Relaxed structures from a DFT study of CH3CCH2 adsorbed on Ni/Si-terminated NiSi(111) precovered with 13.0 Si per nm²

They can include metastable forms and reference structures, such as a clean host or a free molecule. Learned potentials proposed many of the starting structures, and made any amorphous part.

A slab (C3H5Ni42Si63), relaxed in rev-vdW-DF2 with the first 51 atoms held:
113
Lattice="12.2077 0 0 -3.6401 9.4845 0 0 0 27.5" pbc="T T F"
Si 10.925 0.632 6
Si 5.643 3.794 6
Si 0.36 6.955 6
Ni 10.224 2.833 6.214
Ni 4.942 5.995 6.214
Ni -0.341 9.156 6.214
Si 5.426 0.475 6.349
Si 0.144 3.637 6.349
Si 7.069 6.798 6.349
Si 1.746 1.488 6.425
Si 8.671 4.65 6.425
Si 3.389 7.811 6.425
Ni 3.874 2.291 6.56
Ni -1.409 5.453 6.56
Ni 5.516 8.614 6.56
Si 8.455 1.331 6.774
Si 3.172 4.492 6.774
Si -2.11 7.654 6.774
Ni 6.365 2.25 7.511
Ni 1.083 5.412 7.511
Ni 8.008 8.573 7.511
Ni -0.119 1.743 7.78
Ni 6.806 4.905 7.78
Ni 1.523 8.066 7.78
Si 9.998 2.662 8.517
Si 4.716 5.824 8.517
Si -0.567 8.985 8.517
Ni 2.372 1.702 8.731
Ni 9.297 4.863 8.731
Ni 4.015 8.025 8.731
Si 6.102 0.357 8.942
Si 4.499 2.505 8.866
Si 0.82 3.518 8.942
Si -0.783 5.667 8.866
Si 7.745 6.68 8.942
Si 6.142 8.828 8.866
Ni 8.229 1.16 9.077
Ni 2.947 4.321 9.077
Ni -2.336 7.483 9.077
Si 0.603 0.2 9.291
Si 7.528 3.361 9.291
Si 2.246 6.522 9.291
Ni 10.721 1.119 10.028
Ni 5.438 4.28 10.028
Ni 0.156 7.441 10.028
Ni 4.236 0.612 10.296
Ni -1.046 3.773 10.296
Ni 5.879 6.934 10.296
Si 2.147 1.531 11.033
Si 9.072 4.692 11.033
Si 3.789 7.854 11.033
Ni 6.681 0.577 11.262
Si 8.833 1.326 11.346
Ni 1.403 3.741 11.315
Ni 8.329 6.894 11.284
Si -1.728 7.665 11.341
Si 3.548 4.512 11.357
Si 5.147 2.387 11.483
Si -0.09 5.55 11.475
Si 6.83 8.708 11.481
Ni 0.381 0.004 11.648
Ni 7.284 3.154 11.617
Ni 2.023 6.339 11.653
Si -0.296 2.22 11.785
Si 6.622 5.38 11.797
Si 1.339 8.55 11.765
Ni 9.784 3.095 12.505
Ni 4.515 6.277 12.515
Ni -0.776 9.429 12.506
Ni 3.271 2.626 12.804
Ni -1.978 5.771 12.755
Ni 4.946 8.918 12.773
Si 6.566 0.253 13.652
Si 8.231 6.518 13.687
Si 1.282 3.369 13.811
Si 9.53 1.141 13.859
Ni 5.733 2.489 13.92
Si 7.96 3.33 13.882
Si 4.214 4.364 13.884
Ni 0.51 5.666 13.92
Si -1.07 7.505 13.867
Si 1.15 0.217 14.046
Ni -0.539 1.892 14.037
Si 2.813 6.618 14.035
Ni 1.097 8.257 14.006
Ni 7.466 8.774 13.965
Ni 6.414 5.035 14.073
Si -1.349 4.165 14.239
Si 3.859 1.019 14.312
Si 5.565 7.324 14.307
Si 6.411 1.502 15.912
Si 1.159 4.805 15.95
Si 2.328 8.636 15.92
Si 8.759 1.831 16.015
Si 7.697 5.345 15.993
Si 0.409 7.12 16.035
Si 8.094 7.699 15.96
Si 10.825 0.518 16.059
Si 0.414 2.11 16.109
Si 5.655 3.88 16.091
Si 3.505 5.039 16.074
Si -1.779 8.097 16.106
Si 2.409 0.881 16.216
Si 9.67 3.998 16.27
Si 4.232 7.278 16.292
C 0.234 3.681 17.219
C -1.193 4.132 17.639
H -1.15 5.179 17.999
H 2.145 3.25 18.25
H 10.691 3.523 18.504
C 1.11 3.551 18.481
H 1.15 4.51 19.026
H 0.688 2.793 19.162

A slab (C3H5Ni42Si63), relaxed in rev-vdW-DF2 with the first 51 atoms held:
113
Lattice="12.2077 0 0 -3.6401 9.4845 0 0 0 27.5" pbc="T T F"
Si 10.925 0.632 6
Si 5.643 3.794 6
Si 0.36 6.955 6
Ni 10.224 2.833 6.214
Ni 4.942 5.995 6.214
Ni -0.341 9.156 6.214
Si 5.426 0.475 6.349
Si 0.144 3.637 6.349
Si 7.069 6.798 6.349
Si 1.746 1.488 6.425
Si 8.671 4.65 6.425
Si 3.389 7.811 6.425
Ni 3.874 2.291 6.56
Ni -1.409 5.453 6.56
Ni 5.516 8.614 6.56
Si 8.455 1.331 6.774
Si 3.172 4.492 6.774
Si -2.11 7.654 6.774
Ni 6.365 2.25 7.511
Ni 1.083 5.412 7.511
Ni 8.008 8.573 7.511
Ni -0.119 1.743 7.78
Ni 6.806 4.905 7.78
Ni 1.523 8.066 7.78
Si 9.998 2.662 8.517
Si 4.716 5.824 8.517
Si -0.567 8.985 8.517
Ni 2.372 1.702 8.731
Ni 9.297 4.863 8.731
Ni 4.015 8.025 8.731
Si 6.102 0.357 8.942
Si 4.499 2.505 8.866
Si 0.82 3.518 8.942
Si -0.783 5.667 8.866
Si 7.745 6.68 8.942
Si 6.142 8.828 8.866
Ni 8.229 1.16 9.077
Ni 2.947 4.321 9.077
Ni -2.336 7.483 9.077
Si 0.603 0.2 9.291
Si 7.528 3.361 9.291
Si 2.246 6.522 9.291
Ni 10.721 1.119 10.028
Ni 5.438 4.28 10.028
Ni 0.156 7.441 10.028
Ni 4.236 0.612 10.296
Ni -1.046 3.773 10.296
Ni 5.879 6.934 10.296
Si 2.147 1.531 11.033
Si 9.072 4.692 11.033
Si 3.789 7.854 11.033
Ni 6.696 0.577 11.281
Ni 1.405 3.742 11.261
Ni 8.326 6.89 11.288
Si -1.734 7.673 11.348
Si 8.838 1.338 11.356
Si 3.563 4.501 11.361
Si 5.193 2.393 11.48
Si -0.106 5.556 11.485
Si 6.811 8.704 11.481
Ni 0.367 0.004 11.641
Ni 2.025 6.327 11.629
Ni 7.31 3.172 11.658
Si -0.297 2.228 11.762
Si 6.603 5.38 11.798
Si 1.332 8.545 11.758
Ni 9.794 3.106 12.514
Ni -0.774 9.451 12.524
Ni 4.479 6.246 12.553
Ni 3.302 2.63 12.743
Ni -1.984 5.782 12.806
Ni 4.937 8.906 12.799
Si 6.571 0.214 13.655
Si 1.293 3.429 13.652
Si 8.207 6.546 13.686
Si 1.057 0.175 13.922
Si 9.512 1.17 13.877
Ni 0.501 5.691 13.923
Si -1.069 7.538 13.884
Ni 7.397 8.78 13.929
Ni -0.515 1.878 13.997
Ni 5.854 2.489 13.951
Si 8.112 3.452 14.043
Si 4.186 4.302 13.982
Si 2.73 6.675 13.983
Ni 1.082 8.284 14.009
Ni 6.361 5.061 14.071
Si 3.944 1.066 14.272
Si -1.344 4.161 14.284
Si 5.538 7.307 14.339
Si 6.638 1.36 15.892
Si 0.671 2.326 15.893
Si 8.14 7.789 15.931
Si 11.03 0.666 16.038
Si 0.965 4.705 15.955
Si 7.574 5.387 16.011
Si 2.223 8.593 15.997
Si 8.927 1.765 16.132
Si 5.84 3.618 16.066
Si 0.278 7.107 16.06
Si -1.755 8.435 16.108
Si 9.502 4.047 16.235
Si 3.295 4.839 16.153
Si 4.012 7.083 16.165
Si 2.721 1.243 16.283
C 4.307 3.659 17.277
C 3.7 2.253 17.622
H 4.507 1.608 18.019
H 5.227 5.294 18.438
H 2.996 2.409 18.462
C 4.747 4.316 18.6
H 5.463 3.671 19.139
H 3.876 4.474 19.259
